Relaxed structures: Cmc21 BaMgF4(010) on Fm-3m SrF2(110)

1 cell of BaMgF4(010) on 1 of SrF2(110), with [100] along [1-10]; the film is strained by +0.2% and −0.6% in the plane and +0.3% along its normal. The learned potential PET-MAD placed the film on the substrate, for up to three pairs of terminations. DFT then relaxed up to 6 Å on each side of the interface, with the rest of the substrate held and the rest of the film rigid, and the same atoms of each slab alone.

The interface (6 Ba, 42 F, 6 Mg and 9 Sr atoms), relaxed in r2SCAN+rVV10:
63
Lattice="4.0827 0 0 0 5.7739 0 0 0 51.2" pbc="T T F"
F 2.042 4.419 6.544
F 2.042 1.354 6.551
Sr 0 0 6.679
Sr 2.04 2.887 8.503
F 0.001 1.447 8.591
F 0.001 4.326 8.589
Sr 4.082 0 10.627
F 2.042 1.446 10.594
F 2.042 4.326 10.592
F 0 1.444 12.649
Sr 2.041 2.887 12.649
F 0 4.33 12.649
Sr 0 0 14.69
F 2.041 1.444 14.69
F 2.041 4.33 14.69
F 0 1.444 16.732
Sr 2.041 2.887 16.732
F 0 4.33 16.732
Sr 0 0 18.764
F 2.042 1.445 18.776
F 2.043 4.329 18.781
F 0.002 1.448 20.791
Sr 2.042 2.883 20.846
F 0.002 4.325 20.814
Sr 0.003 0.012 22.795
F 2.045 1.435 22.844
F 2.046 4.319 22.934
F 0.004 1.468 24.743
F 0.005 4.59 25.075
Ba 2.046 2.977 25.288
Mg 0.005 0.318 26.328
F 2.045 0.342 26.374
F 0.006 2.089 27.207
F 0.004 4.96 27.879
F 2.046 3.227 28.715
Mg 0.007 3.192 28.804
Ba 2.048 0.116 29.658
F 0.007 1.678 30.002
F 0.007 4.361 30.375
F 2.049 1.474 31.907
F 2.048 4.566 32.28
Ba 0.007 3.009 32.631
Mg 2.05 0.306 33.465
F 0.008 0.334 33.587
F 2.048 2.06 34.393
F 2.05 4.948 35.034
F 0.007 3.22 35.839
Mg 2.049 3.193 35.962
Ba 0.007 0.122 36.794
F 2.048 1.678 37.146
F 2.049 4.361 37.519
F 0.008 1.474 39.052
F 0.007 4.566 39.424
Ba 2.049 3.009 39.776
Mg 0.009 0.302 40.61
F 2.05 0.33 40.75
F 0.007 2.033 41.579
F 0.007 4.878 42.135
F 2.048 3.185 43.041
Mg 0.007 3.155 43.212
Ba 2.045 0.099 43.794
F 0.006 1.568 44.282
F 0.006 4.446 44.656

The strained slab of Cmc21 BaMgF4(010) alone (6 Ba, 24 F and 6 Mg atoms), relaxed in r2SCAN+rVV10:
36
Lattice="4.0827 0 0 0 5.7739 0 0 0 33.6" pbc="T T F"
F 0.006 1.57 6.858
F 0.005 4.464 7.217
Ba 2.045 3 7.723
Mg 0.006 0.272 8.292
F 2.047 0.294 8.468
F 0.007 1.983 9.384
F 0.006 4.91 9.919
F 2.049 3.216 10.758
Mg 0.008 3.188 10.906
Ba 2.047 0.13 11.708
F 0.007 1.678 12.087
F 0.007 4.361 12.46
F 2.049 1.474 13.992
F 2.048 4.566 14.365
Ba 0.007 3.009 14.716
Mg 2.05 0.306 15.55
F 0.008 0.334 15.672
F 2.048 2.06 16.478
F 2.05 4.948 17.119
F 0.007 3.22 17.924
Mg 2.049 3.193 18.047
Ba 0.007 0.122 18.879
F 2.048 1.678 19.231
F 2.049 4.361 19.605
F 0.008 1.474 21.137
F 0.007 4.566 21.509
Ba 2.049 3.009 21.861
Mg 0.009 0.302 22.695
F 2.05 0.33 22.835
F 0.007 2.033 23.664
F 0.007 4.878 24.22
F 2.048 3.185 25.126
Mg 0.007 3.155 25.297
Ba 2.045 0.099 25.879
F 0.006 1.568 26.367
F 0.006 4.446 26.741
